Relaxed surfaces of ScTi2N3 (P-3m1)

Miller indices refer to the conventional cell with roughly a = 3.0 Å, c = 15.0 Å. A slab's termination, or an adsorbate's site, needn't be the most stable one. Unless it was free, the lattice is the bulk crystal's, which may come from another functional.

A (01-14) slab (30 N, 10 Sc and 20 Ti atoms), relaxed in r2SCAN:
60
Lattice="3.0518 0 0 0 18.2951 0 0 0 23.719" pbc="T T F"
Sc 1.526 1.57 7.429
N 0 18.262 7.395
N 0 3.257 7.455
N 0 15.055 7.532
Sc 1.526 16.66 7.464
N 0 6.211 7.575
N 0 9.178 7.631
N 0 12.11 7.592
Ti 1.526 4.734 7.67
Ti 1.526 13.584 7.735
Ti 1.526 7.697 7.781
Ti 1.526 10.651 7.781
N 1.526 1.519 9.586
N 1.526 4.708 9.638
N 1.526 16.628 9.647
Sc 0 18.227 9.625
Sc 0 3.08 9.668
Ti 0 6.229 9.744
N 1.526 13.659 9.725
Ti 0 15.146 9.689
N 1.526 7.695 9.77
Ti 0 9.157 9.804
N 1.526 10.673 9.767
Ti 0 12.19 9.752
Ti 1.526 13.699 11.805
N 0 15.195 11.805
N 0 18.172 11.832
Sc 1.526 1.468 11.855
N 0 3.054 11.86
Sc 1.526 4.641 11.864
N 0 6.232 11.887
Ti 1.526 7.718 11.86
N 0 9.209 11.914
Ti 1.526 10.705 11.914
N 0 12.202 11.86
Ti 1.526 16.685 11.859
Ti 0 15.247 13.915
N 1.526 16.709 13.949
Ti 0 9.258 14.03
N 1.526 10.744 13.994
Ti 0 12.214 13.967
N 1.526 13.731 13.953
Ti 0 18.175 13.975
N 1.526 1.401 14.081
Sc 0 3.029 14.051
N 1.526 4.59 14.133
Sc 0 6.177 14.094
N 1.526 7.776 14.073
Ti 1.526 13.752 15.938
Ti 1.526 16.707 15.938
Ti 1.526 1.375 16.049
Ti 1.526 10.82 15.984
N 0 12.293 16.127
N 0 15.226 16.088
N 0 18.193 16.144
N 0 9.349 16.187
N 0 2.852 16.264
Sc 1.526 4.539 16.29
N 0 6.142 16.324
Sc 1.526 7.744 16.255
